Relaxed structures from a DFT study of the etch step (*O)3GeF + HF(g) → (*O)2GeF2 + *OH (HF breaking the Ge-O back bond; Ge in place of the reacting Si atom) on α-cristobalite SiO2(101) with 4.9 single silanols per nm²

They can include metastable forms, forms that only their symmetry keeps from distorting, and reference structures, such as a clean host or a free molecule. Many lattices were held, and may come from another functional. Learned potentials proposed many of the starting structures, and made any amorphous part.

A slab (2 F, 1 Ge, 16 H, 63 O and 31 Si atoms), relaxed in r2SCAN+rVV10 with the first 40 atoms held:
113
Lattice="12.8567 0 0 -2.0524 12.6918 0 0 0 22.5" pbc="T T F"
H 7.08 2.814 6
H 3.353 5.987 6
H -0.375 9.16 6
H 8.755 12.333 6
H 1.73 0.184 6.474
H 10.859 3.357 6.474
H 7.132 6.53 6.474
H 3.405 9.703 6.474
O 5.86 1.102 7.332
O 2.133 4.275 7.332
O 11.262 7.448 7.332
O 7.535 10.621 7.332
Si 6.589 2.542 7.355
Si 2.862 5.715 7.355
Si -0.866 8.888 7.355
Si 8.264 12.061 7.355
Si 2.254 0.295 7.843
O 9.267 0.518 7.774
Si 11.383 3.467 7.843
O 5.539 3.691 7.774
Si 7.656 6.64 7.843
O 1.812 6.864 7.774
Si 3.929 9.813 7.843
O 10.941 10.037 7.774
O 0 2.816 7.898
O 9.129 5.989 7.898
O 5.402 9.162 7.898
O 1.675 12.335 7.898
Si 5.232 0.017 8.345
O 2.383 1.84 8.29
Si 1.505 3.19 8.345
O 11.512 5.013 8.29
Si 10.634 6.363 8.345
O 7.785 8.186 8.29
Si 6.907 9.536 8.345
O 4.058 11.358 8.29
O 7.806 2.577 8.414
O 4.078 5.75 8.414
O 0.351 8.923 8.414
O 9.481 12.096 8.414
Si 10.78 11.239 8.85
Si 9.105 1.718 8.854
O 10.408 2.674 8.865
Si 5.38 4.892 8.852
O 6.679 5.85 8.865
Si 1.649 8.063 8.851
O 2.952 9.026 8.874
O -0.771 12.192 8.866
O 5.236 0.638 9.84
O 1.544 3.867 9.807
O 10.648 7.013 9.822
O 6.912 10.161 9.831
O 5.203 4.292 10.341
O 1.449 7.475 10.341
O 10.588 10.659 10.343
O 8.915 1.139 10.352
O 0.139 2.176 11.202
Si 0.872 3.618 11.245
O 9.171 5.384 11.246
Si 4.549 0.468 11.286
Si 9.975 6.792 11.269
O 5.54 8.43 11.28
Si 6.242 9.892 11.276
O 1.85 11.676 11.364
O 3.446 1.628 11.538
H 4.198 10.681 11.482
O -0.173 4.805 11.574
O 8.979 8.018 11.605
O 5.096 11.023 11.579
Si 9.478 1.37 11.852
Si 5.696 4.468 11.875
Si 1.956 7.655 11.868
Si 11.096 10.872 11.866
O 10.951 0.752 12.04
O 7.172 3.85 12.107
O 3.421 7.016 12.064
O -0.29 10.23 12.064
O 9.589 2.946 12.191
O 2.109 9.229 12.235
O -1.588 12.438 12.225
Si 12.487 1.125 12.333
O 5.806 6.021 12.282
O 2.023 3.667 12.383
Si 8.706 4.291 12.357
O 11.146 6.794 12.389
Si 4.959 7.39 12.394
O 7.418 10.019 12.374
Si 1.242 10.585 12.412
O 5.639 0.71 12.451
Si 3.315 2.753 12.714
Si -0.395 5.919 12.734
Si 8.738 9.154 12.744
O 4.643 3.666 12.803
O 0.89 6.903 12.826
O 10.029 10.132 12.829
O 8.547 0.556 12.896
Ge 6.956 0.313 13.474
O -0.167 1.803 13.799
O 8.912 4.932 13.838
O 5.047 8.035 13.872
O 1.384 11.16 13.923
O 2.943 2.071 14.144
O -0.743 5.189 14.146
H 0.723 1.726 14.175
H 9.812 4.893 14.191
H 5.918 8.253 14.227
O 8.388 8.457 14.168
H -0.333 4.334 14.322
F 4.642 11.501 14.25
H 8.794 7.608 14.375
H 2.169 10.893 14.414
H 3.596 1.513 14.578
F 6.748 1.408 14.778

A slab (2 F, 1 Ge, 16 H, 63 O and 31 Si atoms), relaxed in r2SCAN+rVV10 with the first 40 atoms held:
113
Lattice="12.8567 0 0 -2.0524 12.6918 0 0 0 22.5" pbc="T T F"
H 7.08 2.814 6
H 3.353 5.987 6
H -0.375 9.16 6
H 8.755 12.333 6
H 1.73 0.184 6.474
H 10.859 3.357 6.474
H 7.132 6.53 6.474
H 3.405 9.703 6.474
O 5.86 1.102 7.332
O 2.133 4.275 7.332
O 11.262 7.448 7.332
O 7.535 10.621 7.332
Si 6.589 2.542 7.355
Si 2.862 5.715 7.355
Si -0.866 8.888 7.355
Si 8.264 12.061 7.355
Si 2.254 0.295 7.843
O 9.267 0.518 7.774
Si 11.383 3.467 7.843
O 5.539 3.691 7.774
Si 7.656 6.64 7.843
O 1.812 6.864 7.774
Si 3.929 9.813 7.843
O 10.941 10.037 7.774
O 0 2.816 7.898
O 9.129 5.989 7.898
O 5.402 9.162 7.898
O 1.675 12.335 7.898
Si 5.232 0.017 8.345
O 2.383 1.84 8.29
Si 1.505 3.19 8.345
O 11.512 5.013 8.29
Si 10.634 6.363 8.345
O 7.785 8.186 8.29
Si 6.907 9.536 8.345
O 4.058 11.358 8.29
O 7.806 2.577 8.414
O 4.078 5.75 8.414
O 0.351 8.923 8.414
O 9.481 12.096 8.414
Si 1.649 8.063 8.849
Si 9.107 1.72 8.851
O 10.408 2.675 8.865
Si 5.379 4.893 8.854
O 6.679 5.851 8.864
O 2.954 9.018 8.868
Si 10.779 11.238 8.854
O -0.773 12.192 8.865
O 5.252 0.627 9.843
O 1.542 3.859 9.811
O 10.661 7.028 9.813
O 6.914 10.165 9.83
O 1.438 7.455 10.33
O 8.927 1.148 10.356
O 5.2 4.326 10.359
O 10.568 10.67 10.351
O 0.136 2.177 11.22
O 9.136 5.426 11.213
Si 9.969 6.814 11.249
Si 4.532 0.439 11.274
Si 0.874 3.617 11.254
O 5.496 8.495 11.287
Si 6.248 9.932 11.277
O 1.684 11.725 11.293
O 3.52 1.674 11.533
O -0.174 4.803 11.578
O 8.98 8.047 11.575
O 5.175 11.11 11.572
Si 9.464 1.436 11.86
Si 5.678 4.516 11.897
Si 1.91 7.681 11.861
Si 11.068 10.875 11.88
O 10.921 0.798 12.101
O 7.157 3.92 12.139
O 3.383 7.055 12.093
O -0.335 10.214 12.089
O 9.593 3.016 12.161
O 2.053 9.251 12.19
O -1.627 12.442 12.245
Si 8.698 4.349 12.347
O 5.772 6.081 12.302
Si 12.473 1.141 12.361
O 2.029 3.671 12.389
O 11.125 6.792 12.382
Si 4.915 7.441 12.373
O 7.406 10.004 12.402
Si 1.204 10.614 12.382
O 5.636 0.541 12.467
Si 3.328 2.764 12.722
Si -0.414 5.92 12.731
O 4.629 3.718 12.835
O 0.86 6.914 12.824
Si 8.733 9.138 12.75
Ge 5.041 12.35 12.78
O 8.435 0.736 12.898
O 9.999 10.139 12.851
O -0.156 1.828 13.82
O 8.938 5.007 13.817
O 5.019 8.116 13.869
O 1.462 11.226 13.857
O 2.956 2.016 14.12
O -0.778 5.189 14.14
O 8.37 8.391 14.147
H 0.749 1.774 14.167
H 9.847 4.966 14.15
H 5.906 8.29 14.216
H -0.379 4.328 14.315
H 8.748 7.519 14.31
F 4.885 11.602 14.308
H 3.438 1.213 14.351
H 1.997 10.66 14.442
H 3.791 8.911 14.647
F 3.038 9.295 15.085

A slab (2 F, 1 Ge, 16 H, 63 O and 31 Si atoms), relaxed in r2SCAN+rVV10 with the first 40 atoms held:
113
Lattice="12.8567 0 0 -2.0524 12.6918 0 0 0 22.5" pbc="T T F"
H 7.08 2.814 6
H 3.353 5.987 6
H -0.375 9.16 6
H 8.755 12.333 6
H 1.73 0.184 6.474
H 10.859 3.357 6.474
H 7.132 6.53 6.474
H 3.405 9.703 6.474
O 5.86 1.102 7.332
O 2.133 4.275 7.332
O 11.262 7.448 7.332
O 7.535 10.621 7.332
Si 6.589 2.542 7.355
Si 2.862 5.715 7.355
Si -0.866 8.888 7.355
Si 8.264 12.061 7.355
Si 2.254 0.295 7.843
O 9.267 0.518 7.774
Si 11.383 3.467 7.843
O 5.539 3.691 7.774
Si 7.656 6.64 7.843
O 1.812 6.864 7.774
Si 3.929 9.813 7.843
O 10.941 10.037 7.774
O 0 2.816 7.898
O 9.129 5.989 7.898
O 5.402 9.162 7.898
O 1.675 12.335 7.898
Si 5.232 0.017 8.345
O 2.383 1.84 8.29
Si 1.505 3.19 8.345
O 11.512 5.013 8.29
Si 10.634 6.363 8.345
O 7.785 8.186 8.29
Si 6.907 9.536 8.345
O 4.058 11.358 8.29
O 7.806 2.577 8.414
O 4.078 5.75 8.414
O 0.351 8.923 8.414
O 9.481 12.096 8.414
Si 9.105 1.72 8.849
Si 5.374 4.891 8.849
O 10.409 2.672 8.868
O 6.68 5.843 8.866
Si 1.652 8.066 8.851
O 2.954 9.024 8.866
Si 10.778 11.237 8.852
O -0.772 12.189 8.866
O 5.271 0.636 9.838
O 1.533 3.857 9.812
O 10.682 7 9.826
O 6.928 10.166 9.832
O 5.144 4.29 10.328
O 1.468 7.496 10.348
O 10.555 10.668 10.346
O 8.917 1.147 10.358
O 0.158 2.17 11.241
Si 4.559 0.43 11.268
Si 0.894 3.614 11.27
O 9.172 5.424 11.271
Si 10.035 6.794 11.286
O 5.572 8.46 11.295
Si 6.305 9.898 11.294
O 1.742 11.699 11.269
O 3.527 1.636 11.546
O -0.15 4.792 11.62
O 9.054 8.036 11.602
O 5.232 11.082 11.607
Si 9.488 1.434 11.844
Si 5.687 4.46 11.843
Si 1.978 7.693 11.873
Si 11.089 10.866 11.863
O 7.164 3.812 11.963
O -0.309 10.191 12.015
O 10.932 0.768 12.067
O 3.45 7.065 12.067
O 9.605 3 12.198
O 5.823 6.016 12.242
O -1.6 12.43 12.232
Si 8.659 4.317 12.326
O 2.092 9.261 12.268
Si 1.214 10.61 12.346
Si 12.483 1.121 12.359
O 2.072 3.661 12.377
O 11.19 6.76 12.413
Si 4.995 7.398 12.391
O 7.474 9.992 12.405
O 5.667 0.525 12.459
Si 3.352 2.742 12.728
O 4.673 3.669 12.826
Si -0.328 5.917 12.785
O 0.925 6.938 12.83
Si 8.794 9.124 12.773
Ge 5.056 12.324 12.791
O 8.447 0.755 12.921
O 10.056 10.134 12.869
O -0.217 1.782 13.834
O 8.78 4.987 13.8
O 1.385 11.333 13.798
O 5.127 8.009 13.881
O 2.977 2.005 14.129
H 0.684 1.845 14.185
O -0.447 5.243 14.246
H 6.012 8.152 14.239
O 8.452 8.386 14.178
H 3.425 1.176 14.333
H 8.271 1.799 14.264
H 12.066 4.346 14.308
H 8.855 7.526 14.346
F 4.913 11.666 14.359
H 8.584 4.368 14.519
H 1.535 10.775 14.565
F 8.127 2.47 14.915

A slab (2 F, 1 Ge, 16 H, 63 O and 31 Si atoms), relaxed in r2SCAN+rVV10 with the first 40 atoms held:
113
Lattice="12.8567 0 0 -2.0524 12.6918 0 0 0 22.5" pbc="T T F"
H 7.08 2.814 6
H 3.353 5.987 6
H -0.375 9.16 6
H 8.755 12.333 6
H 1.73 0.184 6.474
H 10.859 3.357 6.474
H 7.132 6.53 6.474
H 3.405 9.703 6.474
O 5.86 1.102 7.332
O 2.133 4.275 7.332
O 11.262 7.448 7.332
O 7.535 10.621 7.332
Si 6.589 2.542 7.355
Si 2.862 5.715 7.355
Si -0.866 8.888 7.355
Si 8.264 12.061 7.355
Si 2.254 0.295 7.843
O 9.267 0.518 7.774
Si 11.383 3.467 7.843
O 5.539 3.691 7.774
Si 7.656 6.64 7.843
O 1.812 6.864 7.774
Si 3.929 9.813 7.843
O 10.941 10.037 7.774
O 0 2.816 7.898
O 9.129 5.989 7.898
O 5.402 9.162 7.898
O 1.675 12.335 7.898
Si 5.232 0.017 8.345
O 2.383 1.84 8.29
Si 1.505 3.19 8.345
O 11.512 5.013 8.29
Si 10.634 6.363 8.345
O 7.785 8.186 8.29
Si 6.907 9.536 8.345
O 4.058 11.358 8.29
O 7.806 2.577 8.414
O 4.078 5.75 8.414
O 0.351 8.923 8.414
O 9.481 12.096 8.414
Si 5.379 4.893 8.849
Si 9.107 1.719 8.853
O 10.409 2.675 8.865
O 6.68 5.848 8.866
Si 1.649 8.064 8.852
O 2.954 9.02 8.866
Si 10.779 11.238 8.852
O -0.773 12.192 8.866
O 5.233 0.637 9.839
O 1.543 3.867 9.806
O 10.668 7.029 9.812
O 6.918 10.167 9.83
O 5.202 4.297 10.345
O 1.447 7.474 10.341
O 10.567 10.666 10.346
O 8.932 1.148 10.359
O 0.17 2.178 11.239
O 9.175 5.415 11.22
Si 4.539 0.436 11.283
Si 0.896 3.623 11.256
Si 9.993 6.813 11.256
O 5.516 8.493 11.289
Si 6.264 9.927 11.284
O 1.73 11.7 11.31
O 3.512 1.656 11.571
O -0.155 4.8 11.593
O 8.997 8.035 11.59
O 5.196 11.111 11.586
Si 9.488 1.42 11.861
Si 5.721 4.513 11.861
Si 1.949 7.675 11.869
Si 11.083 10.867 11.87
O 10.95 0.785 12.083
O 7.192 3.902 12.119
O 3.418 7.04 12.071
O -0.319 10.199 12.056
O 9.625 2.999 12.167
O 2.082 9.242 12.236
O -1.597 12.432 12.234
Si 8.734 4.334 12.347
O 5.803 6.068 12.252
O 5.666 0.562 12.445
Si 12.5 1.127 12.362
O 2.077 3.697 12.365
O 11.156 6.799 12.381
Si 4.949 7.438 12.39
O 7.432 10.004 12.399
Si 1.21 10.594 12.386
Si 3.349 2.776 12.734
Si -0.386 5.926 12.739
O 4.715 3.674 12.841
O 0.898 6.905 12.832
Si 8.754 9.138 12.758
O 10.024 10.135 12.849
Ge 5.055 12.357 12.786
O 8.47 0.717 12.909
O -0.137 1.795 13.831
O 8.95 4.985 13.822
O 5.057 8.05 13.88
O 1.341 11.197 13.884
H 0.746 1.693 14.215
O 3.003 2.13 14.178
H 5.647 2.845 14.199
H 9.851 4.936 14.175
O -0.755 5.206 14.153
H 5.933 8.251 14.232
O 8.411 8.406 14.166
H 8.787 7.534 14.331
F 4.816 11.617 14.31
H -0.33 4.364 14.352
H 2.119 10.969 14.401
H 3.736 1.767 14.693
F 5.77 2.243 14.908

A slab (2 F, 1 Ge, 16 H, 63 O and 31 Si atoms), relaxed in r2SCAN+rVV10 with the first 40 atoms held:
113
Lattice="12.8567 0 0 -2.0524 12.6918 0 0 0 22.5" pbc="T T F"
H 7.08 2.814 6
H 3.353 5.987 6
H -0.375 9.16 6
H 8.755 12.333 6
H 1.73 0.184 6.474
H 10.859 3.357 6.474
H 7.132 6.53 6.474
H 3.405 9.703 6.474
O 5.86 1.102 7.332
O 2.133 4.275 7.332
O 11.262 7.448 7.332
O 7.535 10.621 7.332
Si 6.589 2.542 7.355
Si 2.862 5.715 7.355
Si -0.866 8.888 7.355
Si 8.264 12.061 7.355
Si 2.254 0.294 7.843
O 9.266 0.518 7.774
Si 11.383 3.467 7.843
O 5.539 3.691 7.774
Si 7.656 6.64 7.843
O 1.812 6.864 7.774
Si 3.929 9.813 7.843
O 10.942 10.037 7.774
O 0 2.816 7.898
O 9.129 5.989 7.898
O 5.402 9.162 7.898
O 1.675 12.335 7.898
Si 5.232 0.017 8.345
O 2.383 1.84 8.29
Si 1.505 3.19 8.345
O 11.512 5.013 8.29
Si 10.634 6.363 8.345
O 7.785 8.186 8.29
Si 6.907 9.536 8.345
O 4.058 11.358 8.29
O 7.806 2.577 8.414
O 4.078 5.75 8.414
O 0.351 8.923 8.414
O 9.48 12.096 8.414
Si 9.105 1.718 8.853
O 10.408 2.674 8.866
Si 5.379 4.891 8.854
O 6.679 5.849 8.865
Si 1.649 8.064 8.851
O 2.953 9.026 8.875
Si 10.78 11.239 8.85
O -0.771 12.192 8.867
O 5.247 0.638 9.839
O 1.541 3.867 9.807
O 10.646 7.01 9.823
O 6.908 10.159 9.832
O 5.199 4.293 10.343
O 1.447 7.482 10.343
O 10.59 10.658 10.344
O 8.916 1.138 10.351
O 0.132 2.178 11.203
Si 0.868 3.618 11.246
O 9.159 5.388 11.249
Si 4.547 0.46 11.277
Si 9.969 6.792 11.27
O 5.558 8.402 11.273
Si 6.237 9.877 11.274
O 1.842 11.67 11.341
O 3.437 1.615 11.517
H 4.181 10.632 11.495
O -0.173 4.807 11.576
O 8.979 8.021 11.606
O 5.075 10.987 11.584
Si 9.475 1.372 11.851
Si 5.686 4.453 11.882
Si 1.953 7.66 11.871
Si 11.093 10.875 11.868
O 10.945 0.752 12.049
O 7.165 3.839 12.108
O 3.418 7.02 12.065
O -0.293 10.234 12.075
O 9.586 2.949 12.188
O 2.104 9.233 12.246
O -1.592 12.441 12.223
Si 12.482 1.128 12.336
O 5.79 6.002 12.307
O 2.022 3.663 12.381
Si 8.697 4.29 12.357
O 11.14 6.791 12.391
Si 4.959 7.382 12.395
O 7.412 10.018 12.371
Si 1.241 10.593 12.407
O 5.618 0.7 12.459
Si 3.303 2.729 12.703
Si -0.398 5.921 12.735
Si 8.733 9.157 12.743
O 4.634 3.637 12.801
O 0.885 6.908 12.826
O 10.024 10.136 12.83
O 8.534 0.559 12.887
Ge 6.947 0.349 13.485
O -0.168 1.804 13.802
O 8.902 4.928 13.839
O 5.045 8.045 13.866
O 1.402 11.199 13.907
O 2.914 2.02 14.117
O -0.745 5.195 14.15
H 0.733 1.749 14.156
H 9.802 4.886 14.192
H 5.917 8.264 14.218
O 8.38 8.463 14.17
H -0.323 4.348 14.336
F 4.643 11.545 14.279
H 3.473 1.311 14.45
H 8.794 7.621 14.383
H 2.181 10.919 14.401
F 6.753 1.471 14.765
